Relaxed point defects in NbHf4NC4 (Cm)

Each is one defect in a periodic cell, named by the atoms that it adds and removes. Nearby atoms may have rearranged, and its site needn't be the most stable one. Unless it was free, the lattice is the bulk crystal's, which may come from another functional.

Zn in place of one Nb atom (C32Hf32N8Nb7Zn), relaxed in r2SCAN:
80
Lattice="-0.0186 0 10.2639 -5.1296 -9.146 -5.1227 0.0371 -18.292 -20.5277" pbc="T T T"
Hf -4.057 -25.161 -23.644
Hf -3.043 -22.864 -21.562
C -5.089 -22.865 -20.52
Hf -1.996 -20.566 -19.503
C -4.081 -25.15 -18.461
Hf -4.062 -22.87 -18.485
C -4.083 -20.581 -18.469
Hf -0.952 -18.292 -17.471
N -3.028 -22.858 -16.424
Hf -3.056 -20.572 -16.437
N -3.037 -18.292 -16.424
C -5.089 -25.054 -15.391
C -5.098 -20.587 -15.389
Nb -0.023 -16.019 -15.384
C -2.003 -20.581 -14.401
Hf -2.012 -18.292 -14.377
C -2.003 -16.004 -14.401
Hf -4.062 -20.571 -13.354
Hf -4.062 -16.014 -13.354
C -4.088 -22.864 -13.335
C -4.074 -18.292 -13.346
C -1.019 -18.292 -12.346
Hf -0.962 -16.022 -12.292
C -1.004 -13.716 -12.299
N -3.035 -20.58 -11.287
Hf -3.024 -18.292 -11.289
N -3.035 -16.004 -11.287
Hf -3.061 -13.72 -11.298
C -5.11 -18.292 -10.258
C -5.107 -13.719 -10.257
Zn -0.164 -18.292 -10.182
Nb -0.041 -13.683 -10.249
C -2.014 -13.713 -9.266
C -2.104 -18.292 -9.222
Hf -2.014 -16.018 -9.239
Hf -2.021 -11.42 -9.226
Hf -4.104 -18.292 -8.22
C -4.102 -16.003 -8.205
Hf -4.08 -13.714 -8.221
C -4.099 -11.434 -8.197
C -1.009 -16.008 -7.175
Hf -0.984 -13.719 -7.174
C -1.002 -11.433 -7.164
Hf -0.966 -9.146 -7.174
Hf -3.075 -16.012 -6.173
N -3.047 -13.726 -6.16
Hf -3.08 -11.411 -6.163
N -2.966 -9.146 -6.202
C -5.117 -15.997 -5.126
C -5.108 -11.53 -5.127
Nb -0.044 -11.425 -5.117
Nb -0.044 -6.867 -5.117
Hf -2.034 -13.719 -4.104
C -2.03 -11.433 -4.135
Hf -2.059 -9.146 -4.115
C -2.03 -6.859 -4.135
C -4.106 -13.72 -3.071
Hf -4.094 -11.423 -3.117
C -4.081 -9.146 -3.031
Hf -1.007 -11.424 -2.042
C -1.026 -9.146 -2.034
Hf -1.007 -6.868 -2.042
C -1.022 -4.576 -2.035
N -3.062 -11.431 -1.023
Hf -3.087 -9.146 -1.024
N -3.062 -6.861 -1.023
C -5.129 -9.146 0.008
Nb -0.052 -9.146 0.018
Nb -0.06 -4.609 0.015
C -2.031 -9.146 1.004
Hf -2.04 -6.872 1.038
C -2.033 -4.579 0.998
Hf -4.1 -9.146 2.066
C -1.02 -6.859 3.1
Hf -1.002 -4.573 3.09
C -1.028 -2.284 3.089
Hf -3.098 -6.881 4.101
Nb -0.06 -2.273 5.144
Hf -2.052 -4.573 6.159
Hf -0.999 -2.27 8.236
